Relaxed surfaces of LiCu3Rh6O12 (P-31m)

Miller indices refer to the conventional cell with roughly a = 5.3 Å, c = 10.3 Å. A slab's termination, or an adsorbate's site, needn't be the most stable one. Unless it was free, the lattice is the bulk crystal's, which may come from another functional.

A (0001) slab (6 Cu, 2 Li, 24 O and 12 Rh atoms, net moment 3.6 μB), relaxed in r2SCAN:
44
Lattice="5.3125 0 0 0 9.2015 0 0 0 24.7352" pbc="T T F"
Li 0.002 0 7.503
O 1.728 0 8.527
O 4.452 1.494 8.51
O 4.433 4.601 8.544
O 4.452 7.708 8.51
O 1.771 3.059 8.613
O 1.771 6.142 8.613
Rh 3.529 0 9.525
Rh 0.887 1.54 9.541
Rh 3.556 3.066 9.478
Rh 0.879 4.601 9.494
Rh 3.556 6.135 9.478
Rh 0.887 7.661 9.541
O 5.305 3.078 10.547
O 2.684 4.601 10.514
O 5.305 6.124 10.547
O 5.291 0 10.564
O 2.667 1.543 10.55
O 2.667 7.658 10.55
Cu 2.712 4.601 12.344
Cu 5.257 0 12.391
Cu 2.678 1.534 12.368
Cu 5.291 3.067 12.367
Cu 5.291 6.135 12.367
Cu 2.678 7.668 12.368
O 5.285 0 14.221
O 2.664 1.523 14.188
O 5.302 3.058 14.185
O 2.678 4.601 14.171
O 5.302 6.144 14.185
O 2.664 7.679 14.188
Rh 1.778 0 15.242
Rh 1.769 3.061 15.194
Rh 4.439 4.601 15.21
Rh 1.769 6.141 15.194
Rh 4.413 1.534 15.257
Rh 4.413 7.667 15.257
O 0.886 1.541 16.122
O 0.886 7.66 16.122
O 3.536 0 16.191
O 3.517 3.107 16.225
O 0.928 4.601 16.208
O 3.517 6.095 16.225
Li 2.654 4.601 17.233

A (2-1-12) slab (15 Cu, 5 Li, 60 O and 30 Rh atoms, net moment 8.8 μB), relaxed in r2SCAN:
110
Lattice="9.2015 0 0 0 11.674 0 0 0 25.4663" pbc="T T F"
O 3.057 7.565 7.238
O 6.145 7.565 7.238
O 0 7.557 7.266
Rh 1.543 6.315 7.563
Rh 4.601 6.348 7.575
Rh 7.658 6.315 7.563
O 3.103 5.016 7.879
O 6.099 5.016 7.879
O 0 5.113 7.924
O 3.112 1.677 8.143
O 6.089 1.677 8.143
Cu 0 9.143 8.138
Cu 3.05 9.132 8.114
Cu 6.152 9.132 8.114
O 0 1.772 8.344
Li 4.601 3.269 8.277
Rh 4.601 0.54 8.533
Rh 1.54 0.597 8.487
Rh 7.661 0.597 8.487
O 3.054 10.847 8.73
O 6.148 10.847 8.73
O 0 10.89 8.724
O 1.543 6.422 9.539
O 7.658 6.422 9.539
O 4.601 6.396 9.555
Rh 0 5.105 9.908
Rh 3.058 5.082 9.898
Rh 6.143 5.082 9.898
O 4.601 3.833 10.23
Cu 1.537 8.116 10.224
Cu 7.665 8.116 10.224
Li 0 2.314 10.29
O 1.5 3.829 10.274
O 7.702 3.829 10.274
Cu 4.601 8.092 10.257
O 1.521 0.58 10.451
O 4.601 0.562 10.502
O 7.68 0.58 10.451
Rh 0 10.992 10.803
Rh 3.062 10.993 10.803
Rh 6.139 10.993 10.803
O 1.537 9.694 11.133
O 4.601 9.689 11.144
O 7.665 9.694 11.133
O 3.066 5.206 11.947
O 6.136 5.206 11.947
O 0 5.194 11.966
Rh 1.542 3.88 12.285
Rh 4.601 3.889 12.272
Rh 7.659 3.88 12.285
O 3.096 2.61 12.648
O 6.105 2.61 12.648
O 0 2.651 12.628
Li 4.601 1.002 12.733
Cu 0 6.839 12.733
Cu 3.07 6.839 12.733
Cu 6.131 6.839 12.733
O 0 11.027 12.838
O 3.096 11.068 12.819
O 6.105 11.068 12.819
Rh 1.542 9.797 13.182
Rh 4.601 9.788 13.194
Rh 7.659 9.797 13.182
O 0 8.484 13.5
O 3.066 8.472 13.519
O 6.136 8.472 13.519
O 1.537 3.984 14.333
O 4.601 3.988 14.322
O 7.665 3.984 14.333
Rh 0 2.686 14.663
Rh 3.062 2.685 14.664
Rh 6.139 2.685 14.664
O 1.521 1.424 15.015
O 4.601 1.441 14.964
O 7.68 1.424 15.015
Cu 1.537 5.561 15.243
Cu 4.601 5.586 15.209
Cu 7.665 5.561 15.243
O 1.5 9.849 15.193
O 4.601 9.845 15.236
O 7.702 9.849 15.193
Li 0 11.364 15.176
Rh 0 8.573 15.559
Rh 3.058 8.596 15.568
Rh 6.143 8.596 15.568
O 1.543 7.256 15.927
O 4.601 7.282 15.911
O 7.658 7.256 15.927
O 0 2.787 16.742
O 3.054 2.831 16.736
O 6.148 2.831 16.736
Rh 4.601 1.464 16.933
Rh 1.54 1.407 16.979
Rh 7.661 1.407 16.979
O 0 0.232 17.123
Li 4.601 10.409 17.189
O 3.112 0.327 17.323
O 6.089 0.327 17.323
Cu 0 4.535 17.328
Cu 3.05 4.546 17.353
Cu 6.152 4.546 17.353
O 0 8.565 17.543
O 3.103 8.662 17.587
O 6.099 8.662 17.587
Rh 4.601 7.33 17.891
Rh 1.543 7.362 17.904
Rh 7.658 7.362 17.904
O 0 6.121 18.2
O 3.057 6.113 18.229
O 6.145 6.113 18.229

A (2-1-11) slab (15 Cu, 5 Li, 60 O and 30 Rh atoms, net moment 8.7 μB), relaxed in r2SCAN with the first 35 atoms held:
110
Lattice="9.2015 0 0 4.6008 10.7292 0 0 0 26.7078" pbc="T T F"
O 4.601 5.292 11.274
O 7.693 5.281 11.317
O 10.71 5.281 11.317
Li 9.202 3.721 11.817
O 1.508 2.16 12.317
O 7.693 2.16 12.317
O 4.601 2.15 12.36
O 3.067 6.995 12.654
O 6.134 6.995 12.654
O 9.202 6.984 12.651
Rh 3.059 1.013 12.948
Rh 6.142 1.013 12.948
Rh 9.202 1.01 12.962
Cu 6.134 8.756 13.104
Cu 9.202 8.756 13.104
Cu 12.269 8.756 13.104
Rh 4.601 5.774 13.246
Rh 7.66 5.771 13.26
Rh 10.743 5.771 13.26
O 6.134 10.518 13.554
O 9.202 10.529 13.557
O 12.269 10.518 13.554
O 9.202 4.634 13.848
O 3.093 4.623 13.891
O 6.109 4.623 13.891
Li 4.601 3.063 14.391
O 3.093 1.503 14.891
O 6.109 1.503 14.891
O 9.202 1.492 14.933
O 4.601 6.326 15.224
O 7.668 6.337 15.227
O 10.735 6.337 15.227
Rh 1.542 0.355 15.522
Rh 4.601 0.352 15.535
Rh 7.66 0.355 15.522
O 1.536 3.332 7.212
O 7.666 3.332 7.212
O 4.601 3.478 7.38
O 6.152 8.301 7.57
O 9.202 8.267 7.583
O 12.251 8.301 7.57
Rh 3.063 2.379 7.827
Rh 6.138 2.379 7.827
Rh 9.202 2.427 7.844
Rh 7.659 7.125 8.135
Rh 10.744 7.125 8.135
Rh 4.601 7.186 8.144
Cu 6.145 10.013 8.111
Cu 9.202 9.987 8.14
Cu 12.258 10.013 8.111
O 1.518 1.089 8.372
O 4.601 1.078 8.384
O 7.684 1.089 8.372
O 3.108 5.942 8.728
O 6.094 5.942 8.728
O 9.202 6.019 8.739
Li 4.601 4.498 9.12
O 3.084 2.812 9.744
O 6.118 2.812 9.744
O 9.202 2.816 9.799
O 7.664 7.657 10.042
O 10.739 7.657 10.042
O 4.601 7.649 10.069
Rh 1.536 1.658 10.361
Rh 4.601 1.662 10.371
Rh 7.666 1.658 10.361
Cu 4.601 9.448 10.43
Cu 7.672 9.457 10.389
Cu 10.731 9.457 10.389
Rh 3.061 6.429 10.683
Rh 6.141 6.429 10.683
Rh 9.202 6.437 10.677
O 3.068 0.458 10.968
O 6.134 0.458 10.968
O 9.202 0.462 10.979
Rh 3.056 5.139 15.845
Rh 6.145 5.139 15.845
Rh 9.202 5.132 15.828
Cu 4.601 8.069 15.778
Cu 7.673 8.069 15.802
Cu 10.73 8.069 15.802
O 4.601 9.866 16.145
O 7.674 9.866 16.158
O 10.729 9.866 16.158
O 4.601 4.014 16.466
O 7.694 3.979 16.463
O 10.709 3.979 16.463
Li 9.202 2.312 17.034
O 1.499 0.834 17.479
O 4.601 0.815 17.502
O 7.703 0.834 17.479
O 3.024 5.749 17.823
O 6.178 5.749 17.823
O 9.202 5.683 17.82
Cu 6.169 7.537 18.099
Cu 9.202 7.5 18.083
Cu 12.234 7.537 18.099
Rh 4.601 10.348 18.074
Rh 7.654 10.349 18.078
Rh 10.749 10.349 18.078
Rh 7.659 4.413 18.379
Rh 10.744 4.413 18.379
Rh 4.601 4.541 18.37
O 9.202 9.218 18.638
Li 4.601 2.173 18.692
O 6.136 9.23 18.667
O 12.267 9.23 18.667
O 9.202 3.345 18.859
O 3.12 3.44 18.972
O 6.081 3.44 18.972

A (11-21) slab (15 Cu, 5 Li, 60 O and 30 Rh atoms, net moment 8.3 μB), relaxed in r2SCAN with the first 59 atoms held:
110
Lattice="9.2015 0 0 -4.6008 10.7292 0 0 0 29.9806" pbc="T T F"
O 0 3.088 11.964
O 3.067 3.077 11.967
O 6.134 3.077 11.967
O -1.508 5.222 12.317
O 1.508 5.222 12.317
Cu 0 1.315 12.417
Cu 3.067 1.315 12.417
Cu 6.134 1.315 12.417
O 4.601 5.233 12.36
O -3.093 8.138 12.516
O 0 8.127 12.474
O 3.093 8.138 12.516
O -1.534 10.283 12.867
O 1.534 10.283 12.867
O 4.601 10.272 12.87
Rh 0 4.521 13.435
Rh 3.059 4.518 13.421
Rh 6.142 4.518 13.421
Li 4.601 7.009 13.704
Rh -3.059 9.499 13.986
Rh 0 9.496 13.972
Rh 3.059 9.499 13.986
O -1.534 3.734 14.54
O 1.534 3.734 14.54
O 4.601 3.745 14.537
O 0 5.891 14.933
O 3.093 5.88 14.891
O 6.109 5.88 14.891
Cu 1.534 1.973 14.99
Cu 4.601 1.973 14.99
Cu 7.668 1.973 14.99
O 4.601 8.784 15.047
O -1.508 8.795 15.09
O 1.508 8.795 15.09
O 1.534 0.211 15.44
O 4.601 0.2 15.443
O 7.668 0.211 15.44
Rh -1.542 5.176 15.995
Rh 1.542 5.176 15.995
Rh 4.601 5.179 16.008
Li 0 7.666 16.277
Rh 4.601 10.153 16.546
Rh -1.542 10.157 16.559
Rh 1.542 10.157 16.559
O 0 4.403 17.111
O 3.067 4.392 17.114
O 6.134 4.392 17.114
O -1.508 6.537 17.464
O 1.508 6.537 17.464
O 4.601 6.548 17.507
Cu 0 2.63 17.564
Cu 3.067 2.63 17.564
Cu 6.134 2.63 17.564
O 0 9.442 17.621
O -3.093 9.453 17.663
O 3.093 9.453 17.663
O 0 0.858 18.017
O 3.067 0.869 18.014
O 6.134 0.869 18.014
O -1.533 3.737 7.265
O 1.533 3.737 7.265
O 4.601 4.117 7.406
Rh 0 3.25 8.268
Rh 3.061 3.24 8.258
Rh 6.141 3.24 8.258
Li 4.601 5.478 8.708
O 1.528 2.376 9.389
O 4.601 2.387 9.385
O 7.674 2.376 9.389
O 3.088 4.565 9.733
O 6.114 4.565 9.733
O 0 4.558 9.765
Cu 1.522 0.668 10.001
Cu 4.601 0.672 10.009
Cu 7.68 0.668 10.001
O -3.073 9.641 10.358
O 0 9.641 10.372
O 3.073 9.641 10.358
Rh -1.53 3.834 10.842
Rh 1.53 3.834 10.842
Rh 4.601 3.827 10.864
Rh -1.549 8.934 11.407
Rh 1.549 8.934 11.407
Rh 4.601 8.925 11.414
Li 0 6.412 11.934
Li 4.601 8.262 18.062
Rh 0 5.748 18.567
Rh 3.049 5.735 18.571
Rh 6.152 5.735 18.571
Rh 1.536 0.113 19.136
Rh 4.601 0.091 19.128
Rh 7.666 0.113 19.136
O -1.528 5.006 19.603
O 1.528 5.006 19.603
O 4.601 5.022 19.599
Cu 1.525 3.254 19.975
Cu 4.601 3.26 19.962
Cu 7.676 3.254 19.975
O -1.536 10.114 20.202
O 1.536 10.114 20.202
O 4.601 10.107 20.199
O 4.601 1.544 20.593
O 1.531 1.55 20.618
O 7.67 1.55 20.618
Rh 0 0.649 21.716
Rh 3.069 0.658 21.707
Rh 6.133 0.658 21.707
O 1.537 0.127 22.695
O 4.601 0.125 22.688
O 7.664 0.127 22.695

A (2-1-13) slab (15 Cu, 5 Li, 60 O and 30 Rh atoms, net moment 9 μB), relaxed in r2SCAN with the first 41 atoms held:
110
Lattice="9.2015 0 0 4.6008 13.0982 0 0 0 24.9987" pbc="T T F"
O 4.601 10.717 11.327
O 7.693 10.744 11.292
O 10.71 10.744 11.292
O 3.067 3.575 11.393
O 6.134 3.575 11.393
O 9.202 3.566 11.386
Rh 6.142 9.441 11.421
Rh 9.202 9.433 11.432
Rh 12.261 9.441 11.421
Li 9.202 12.375 11.445
Rh 1.542 2.211 11.469
Rh 4.601 2.22 11.458
Rh 7.66 2.211 11.469
O 4.601 8.086 11.504
O 7.668 8.077 11.497
O 10.735 8.077 11.497
O 3.093 0.908 11.599
O 6.109 0.908 11.599
O 9.202 0.935 11.564
Cu 3.067 5.018 12.499
Cu 6.134 5.018 12.499
Cu 9.202 5.018 12.499
O 6.109 9.128 13.4
O 9.202 9.101 13.435
O 12.294 9.128 13.4
O 4.601 1.95 13.494
O 1.534 1.959 13.501
O 7.668 1.959 13.501
Rh 4.601 7.816 13.541
Rh 7.66 7.825 13.53
Rh 10.743 7.825 13.53
Rh 3.059 0.595 13.577
Rh 6.142 0.595 13.577
Rh 9.202 0.604 13.566
O 3.067 6.461 13.605
O 6.134 6.461 13.605
O 9.202 6.47 13.612
Li 4.601 10.759 13.553
O 6.109 12.39 13.707
O 9.202 12.417 13.672
O 12.294 12.39 13.707
O 3.048 6.774 7.222
O 6.153 6.774 7.222
O 3.111 4.117 7.345
O 6.09 4.117 7.345
Rh 4.601 5.531 7.319
Rh 7.662 5.474 7.29
Rh 10.741 5.474 7.29
O 9.202 6.744 7.251
O 9.202 4.207 7.402
Li 4.601 2.784 7.453
Cu 3.036 8.123 8.403
Cu 6.165 8.123 8.403
Cu 9.202 8.113 8.44
O 6.088 12.234 9.197
O 12.315 12.234 9.197
O 4.601 5.194 9.271
O 7.67 5.204 9.251
O 10.733 5.204 9.251
O 4.601 2.545 9.439
Rh 3.053 3.839 9.364
Rh 6.148 3.839 9.364
Rh 9.202 3.828 9.352
O 6.153 9.669 9.358
O 9.202 9.702 9.373
O 12.25 9.669 9.358
Rh 4.601 11.038 9.384
Rh 7.659 11.099 9.355
Rh 10.744 11.099 9.355
O 9.202 12.274 9.365
O 1.512 2.522 9.481
O 7.69 2.522 9.481
Li 9.202 0.61 9.603
Cu 4.601 6.709 10.304
Cu 7.675 6.719 10.282
Cu 10.728 6.719 10.282
Cu 1.54 3.326 14.703
Cu 4.601 3.339 14.688
Cu 7.662 3.326 14.703
Li 9.202 9.377 15.439
O 4.601 7.483 15.501
O 7.696 7.529 15.524
O 10.707 7.529 15.524
O 9.202 0.315 15.622
O 3.052 0.36 15.643
O 6.15 0.36 15.643
Rh 9.202 6.208 15.643
O 4.601 10.85 15.591
Rh 6.142 12.02 15.638
Rh 12.261 12.02 15.638
Rh 9.202 12.086 15.609
O 7.662 4.841 15.73
O 10.742 4.841 15.73
O 4.601 4.859 15.725
Rh 3.062 6.234 15.653
Rh 6.139 6.234 15.653
O 7.715 10.894 15.79
O 10.688 10.894 15.79
Cu 3.063 1.912 16.59
Cu 6.139 1.912 16.59
Cu 9.202 1.884 16.571
O 3.065 5.821 17.606
O 6.136 5.821 17.606
O 9.202 5.809 17.597
O 9.202 3.249 17.747
Rh 4.601 4.539 17.684
Rh 7.668 4.529 17.685
Rh 10.735 4.529 17.685
O 3.071 3.265 17.769
O 6.131 3.265 17.769

A (11-20) slab (12 Cu, 4 Li, 48 O and 24 Rh atoms, net moment 6.5 μB), relaxed in r2SCAN with the first 44 atoms held:
88
Lattice="9.2015 0 0 0 10.3952 0 0 0 25.8798" pbc="T T F"
Rh 1.542 2.854 10.722
Rh 4.601 2.854 10.736
Rh 7.66 2.854 10.722
O 1.508 6.585 10.741
O 4.601 6.585 10.697
O 7.693 6.585 10.741
Cu 0 0 11.612
Cu 3.067 0 11.612
Cu 6.134 0 11.612
O 0 1.83 11.612
O 3.067 1.818 11.612
O 6.134 1.818 11.612
Li 0 5.198 11.612
O 0 8.566 11.612
O 3.067 8.577 11.612
O 6.134 8.577 11.612
O 1.508 3.81 12.483
O 4.601 3.81 12.527
O 7.693 3.81 12.483
Rh 1.542 7.541 12.502
Rh 4.601 7.541 12.488
Rh 7.66 7.541 12.502
Rh 0 2.854 13.392
Rh 3.059 2.854 13.378
Rh 6.142 2.854 13.378
O 0 6.585 13.353
O 3.093 6.585 13.397
O 6.109 6.585 13.397
Cu 1.534 0 14.268
Cu 4.601 0 14.268
Cu 7.668 0 14.268
O 1.534 1.818 14.268
O 4.601 1.83 14.268
O 7.668 1.818 14.268
Li 4.601 5.198 14.268
O 1.534 8.577 14.268
O 4.601 8.566 14.268
O 7.668 8.577 14.268
O 3.093 3.81 15.139
O 6.109 3.81 15.139
Rh 0 7.541 15.144
O 0 3.81 15.183
Rh 3.059 7.541 15.158
Rh 6.142 7.541 15.158
O 1.539 3.772 7.285
O 7.663 3.772 7.285
O 4.601 4.156 7.638
Rh 0 2.998 8.096
Rh 3.069 3.027 8.098
Rh 6.132 3.027 8.098
O 1.538 1.836 8.917
O 7.663 1.836 8.917
O 4.601 1.851 8.927
Cu 1.527 0.026 9.118
Cu 4.601 0.026 9.13
Cu 7.675 0.026 9.118
O 1.529 8.626 9.057
O 4.601 8.618 9.064
O 7.673 8.626 9.057
Li 4.601 5.117 9.503
O 0 3.846 9.895
O 3.075 3.853 9.882
O 6.127 3.853 9.882
Rh 0 7.639 9.867
Rh 3.05 7.65 9.867
Rh 6.151 7.65 9.867
Rh 1.55 2.745 16.012
Rh 7.651 2.745 16.012
Rh 4.601 2.756 16.012
O 1.526 6.543 15.998
O 4.601 6.549 15.985
O 7.676 6.543 15.998
Li 0 5.279 16.377
Cu 0 10.369 16.75
O 0 1.778 16.816
O 3.072 1.769 16.823
O 6.13 1.769 16.823
Cu 3.074 10.37 16.762
Cu 6.128 10.37 16.762
O 0 8.544 16.953
O 3.063 8.559 16.962
O 6.139 8.559 16.962
Rh 1.531 7.368 17.782
Rh 4.601 7.398 17.784
Rh 7.67 7.368 17.782
O 0 6.239 18.242
O 3.062 6.624 18.595
O 6.139 6.624 18.595

A (11-22) slab (15 Cu, 5 Li, 60 O and 30 Rh atoms, net moment 8.7 μB), relaxed in r2SCAN with the first 66 atoms held:
110
Lattice="9.2015 0 0 0 11.674 0 0 0 30.4485" pbc="T T F"
O 1.508 6.206 11.901
O 4.601 6.226 11.94
O 7.693 6.206 11.901
O 0 4.047 12.026
O 3.067 4.036 12.032
O 6.134 4.036 12.032
Rh 0 10.74 12.573
Rh 3.059 10.746 12.585
Rh 6.142 10.746 12.585
Cu 0 2.418 12.859
Cu 3.067 2.418 12.859
Cu 6.134 2.418 12.859
Li 4.601 8.255 12.859
Rh 0 5.769 13.145
Rh 3.059 5.763 13.133
Rh 6.142 5.763 13.133
O 0 0.788 13.692
O 3.067 0.799 13.686
O 6.134 0.799 13.686
O 1.508 10.303 13.817
O 4.601 10.283 13.778
O 7.693 10.303 13.817
O 0 7.435 14.305
O 3.093 7.415 14.266
O 6.109 7.415 14.266
O 1.534 5.245 14.397
O 7.668 5.245 14.397
O 4.601 5.256 14.392
Rh 4.601 0.275 14.938
Rh 1.542 0.281 14.95
Rh 7.66 0.281 14.95
Cu 1.534 3.626 15.224
Cu 4.601 3.626 15.224
Cu 7.668 3.626 15.224
Li 0 9.463 15.224
Rh 1.542 6.972 15.498
Rh 4.601 6.978 15.51
Rh 7.66 6.972 15.498
O 1.534 2.007 16.052
O 4.601 1.997 16.057
O 7.668 2.007 16.052
O 0 11.492 16.143
O 3.093 11.512 16.183
O 6.109 11.512 16.183
O 1.508 8.624 16.631
O 7.693 8.624 16.631
O 4.601 8.644 16.67
O 0 6.464 16.757
O 3.067 6.454 16.762
O 6.134 6.454 16.762
Rh 0 1.483 17.303
Rh 3.059 1.49 17.316
Rh 6.142 1.49 17.316
Cu 0 4.835 17.59
Cu 3.067 4.835 17.59
Cu 6.134 4.835 17.59
Li 4.601 10.672 17.59
Rh 0 8.187 17.876
Rh 3.059 8.181 17.863
Rh 6.142 8.181 17.863
O 0 3.206 18.422
O 3.067 3.216 18.417
O 6.134 3.216 18.417
O 1.508 1.046 18.548
O 4.601 1.026 18.509
O 7.693 1.046 18.548
O 1.54 3.592 7.338
O 4.601 3.584 7.341
O 7.662 3.592 7.338
Rh 0 3.348 8.413
Rh 3.07 3.318 8.428
Rh 6.131 3.318 8.428
O 3.067 4.934 9.561
O 6.135 4.934 9.561
O 0 4.977 9.578
O 1.528 2.734 9.708
O 4.601 2.741 9.729
O 7.673 2.734 9.708
Cu 1.527 1.183 10.676
Cu 4.601 1.182 10.695
Cu 7.674 1.183 10.676
Li 0 6.734 10.699
Rh 1.545 4.491 10.785
Rh 4.601 4.52 10.779
Rh 7.657 4.491 10.785
O 1.539 11.204 11.388
O 4.601 11.19 11.398
O 7.663 11.204 11.388
O 1.539 7.723 19.061
O 4.601 7.737 19.051
O 7.663 7.723 19.061
Li 0 0.519 19.75
Rh 4.601 2.732 19.67
Rh 1.545 2.762 19.664
Rh 7.657 2.762 19.664
Cu 1.527 6.069 19.773
Cu 4.601 6.071 19.754
Cu 7.674 6.069 19.773
O 1.528 4.518 20.741
O 4.601 4.512 20.719
O 7.673 4.518 20.741
O 0 2.276 20.871
O 3.067 2.318 20.887
O 6.135 2.318 20.887
Rh 0 3.905 22.035
Rh 3.07 3.934 22.02
Rh 6.131 3.934 22.02
O 1.54 3.661 23.11
O 4.601 3.669 23.107
O 7.662 3.661 23.11
